Relaxed point defects in FeCoV6N8 (P3m1)

Each is one defect in a periodic cell, named by the atoms that it adds and removes. Nearby atoms may have rearranged, and its site needn't be the most stable one. Unless it was free, the lattice is the bulk crystal's, which may come from another functional.

One N vacancy (Co9Fe9N71V54, net moment 29.6 μB), relaxed in r2SCAN:
143
Lattice="-8.2251 0 0 12.3376 -7.1231 0 -24.6752 14.2462 20.7033" pbc="T T T"
Fe 5.483 -4.768 1.213
Fe 0.033 -4.73 1.239
Fe 2.708 -4.73 1.239
Fe -4.1 -2.367 1.245
Fe -1.383 -2.367 1.245
Fe 1.371 -2.413 1.239
Fe -8.208 0.01 1.213
Fe -5.5 0.01 1.213
Fe -2.742 -0.015 1.245
N 0.004 -3.168 2.578
N 2.738 -3.168 2.578
N -2.742 -3.15 2.588
N -6.854 -0.789 2.562
N -4.099 -0.8 2.588
N -1.385 -0.8 2.588
N -10.967 1.587 2.578
N -8.223 1.582 2.562
N -5.485 1.582 2.562
V -4.112 -2.374 3.812
V -1.372 -2.374 3.812
V 1.371 -2.369 3.807
V -5.48 -0.002 3.794
V -2.742 -0.001 3.812
V -0.004 -0.002 3.794
V -9.591 2.372 3.807
V -6.854 2.379 3.794
V -4.117 2.372 3.807
N -6.854 -0.791 5.144
N -8.225 1.583 5.144
N -5.484 1.583 5.144
N 0.001 -3.166 5.15
N 2.741 -3.166 5.15
N 5.483 -3.167 5.153
N -4.113 -0.791 5.153
N -1.37 -0.791 5.153
N -10.967 1.584 5.15
V 1.371 -2.375 6.45
V -8.225 0 6.448
V -5.484 0 6.448
V -9.596 2.374 6.45
V -6.854 2.374 6.448
V -4.112 2.374 6.45
V -1.37 -2.375 6.452
V 4.112 -2.375 6.452
V -2.742 0.001 6.452
N -4.113 -0.791 7.771
N -1.37 -0.791 7.771
N 1.371 -0.791 7.769
N -8.225 1.583 7.769
N -5.483 1.583 7.769
N -2.742 1.583 7.771
N -12.337 3.957 7.771
N -9.596 3.957 7.771
N -6.854 3.957 7.771
V -5.484 0 9.083
V -2.742 0 9.084
V 0 0 9.083
V -9.596 2.374 9.084
V -6.854 2.374 9.083
V -4.113 2.374 9.084
V -13.708 4.749 9.084
V -10.967 4.749 9.084
V -8.225 4.749 9.084
N -8.225 1.583 10.4
N -5.483 1.583 10.4
N -2.742 1.583 10.4
N -12.338 3.957 10.4
N -9.596 3.957 10.4
N -6.854 3.957 10.4
N -16.45 6.332 10.4
N -13.708 6.332 10.4
N -10.967 6.332 10.4
V -9.596 2.374 11.717
V -6.854 2.374 11.717
V -4.113 2.374 11.717
V -13.708 4.749 11.717
V -10.967 4.749 11.717
V -8.225 4.749 11.717
V -17.821 7.123 11.717
V -15.079 7.123 11.717
V -12.337 7.123 11.717
N -12.337 3.957 13.03
N -9.596 3.957 13.03
N -6.854 3.957 13.028
N -16.45 6.332 13.028
N -13.708 6.332 13.028
N -10.967 6.332 13.029
N -20.562 8.706 13.029
N -17.821 8.706 13.029
N -15.079 8.706 13.03
V -13.708 4.749 14.35
V -10.967 4.749 14.353
V -8.225 4.749 14.35
V -20.562 7.124 14.351
V -17.822 7.124 14.351
V -15.079 7.123 14.35
V -21.934 9.498 14.353
V -19.192 9.497 14.351
V -16.45 9.498 14.353
N -12.336 3.957 15.648
N -9.597 3.957 15.648
N -6.854 3.956 15.646
N -16.451 6.332 15.646
N -13.707 6.332 15.646
N -23.304 8.707 15.648
N -10.967 6.33 15.653
N -20.564 8.707 15.653
N -17.82 8.707 15.653
V -13.7 4.744 16.998
V -8.234 4.744 16.998
V -10.967 4.754 16.999
V -17.815 7.12 16.998
V -15.079 7.133 16.998
V -12.344 7.12 16.998
V -21.929 9.495 16.999
V -19.192 9.505 16.998
V -16.455 9.495 16.999
N -19.192 6.347 18.237
N -16.431 6.321 18.195
N -13.727 6.321 18.195
N -23.304 8.707 18.225
N -20.549 8.698 18.237
N -17.835 8.698 18.237
N -27.417 11.102 18.195
N -24.674 11.08 18.225
N -21.934 11.08 18.225
Co -20.527 7.144 19.511
Co -17.857 7.144 19.511
Co -15.079 7.118 19.518
Co -21.925 9.493 19.526
Co -19.192 9.456 19.511
Co -16.458 9.493 19.526
Co -28.784 11.874 19.518
Co -26.05 11.874 19.518
Co -23.304 11.881 19.526
N -21.913 7.917 20.586
N -16.47 7.917 20.586
N -23.304 10.289 20.551
N -20.555 10.27 20.586
N -17.829 10.27 20.586
N -30.171 12.679 20.586
N -27.417 12.663 20.555
N -24.663 12.679 20.586
